Relaxed point defects in Er2UPt9 (P4/mmm)

Each is one defect in a periodic cell, named by the atoms that it adds and removes. Nearby atoms may have rearranged, and its site needn't be the most stable one. Unless it was free, the lattice is the bulk crystal's, which may come from another functional.

One interstitial C atom (CEr8Pt36U4), relaxed in r2SCAN with the lattice free:
49
Lattice="4.1027 4.1027 0 8.2244 -8.2244 0 0 0 -12.3334" pbc="T T T"
Pt 8.203 -6.157 -10.292
Pt 6.143 -4.095 -10.291
Pt 10.261 -4.099 -10.292
Pt 4.094 -2.028 -10.295
Pt 8.199 -2.039 -10.291
Pt 2.045 0.02 -10.295
Pt 6.132 0.01 -10.295
Pt 4.084 2.058 -10.295
Pt 6.15 -6.149 -8.274
Er 8.202 -4.098 -8.293
Pt 10.254 -6.15 -8.234
Er 4.038 -4.037 -8.247
Pt 2.037 -2.036 -8.232
Pt 6.149 -2.045 -8.234
Er 0.036 -0.035 -8.246
Er 4.089 0.015 -8.198
Pt 8.249 -6.157 -6.187
C 6.15 -6.149 -6.187
Pt 10.261 -4.145 -6.187
Pt 6.141 -4.05 -6.187
Pt 4.09 -2.04 -6.187
Pt 8.154 -2.038 -6.187
Pt 2.034 0.016 -6.187
Pt 6.144 0.014 -6.187
Pt 4.088 2.07 -6.187
Er 4.089 0.015 -4.177
Pt 6.15 -6.149 -4.1
Pt 10.254 -6.15 -4.14
Er 8.202 -4.098 -4.082
Er 4.038 -4.037 -4.127
Pt 2.037 -2.036 -4.143
Pt 6.149 -2.045 -4.141
Er 0.036 -0.035 -4.128
Pt 8.203 -6.157 -2.082
Pt 6.143 -4.095 -2.084
Pt 10.261 -4.099 -2.082
Pt 4.094 -2.028 -2.079
Pt 8.199 -2.039 -2.084
Pt 2.045 0.02 -2.079
Pt 6.132 0.01 -2.079
Pt 4.084 2.058 -2.079
U 8.216 -8.215 -0.02
Pt 6.151 -6.15 -0.02
Pt 10.24 -6.136 -0.02
U 4.087 -4.086 -0.02
U 8.2 -4.097 -0.02
Pt 6.161 -2.057 -0.02
Pt 2.038 -2.037 -0.02
U 4.088 0.016 -0.02
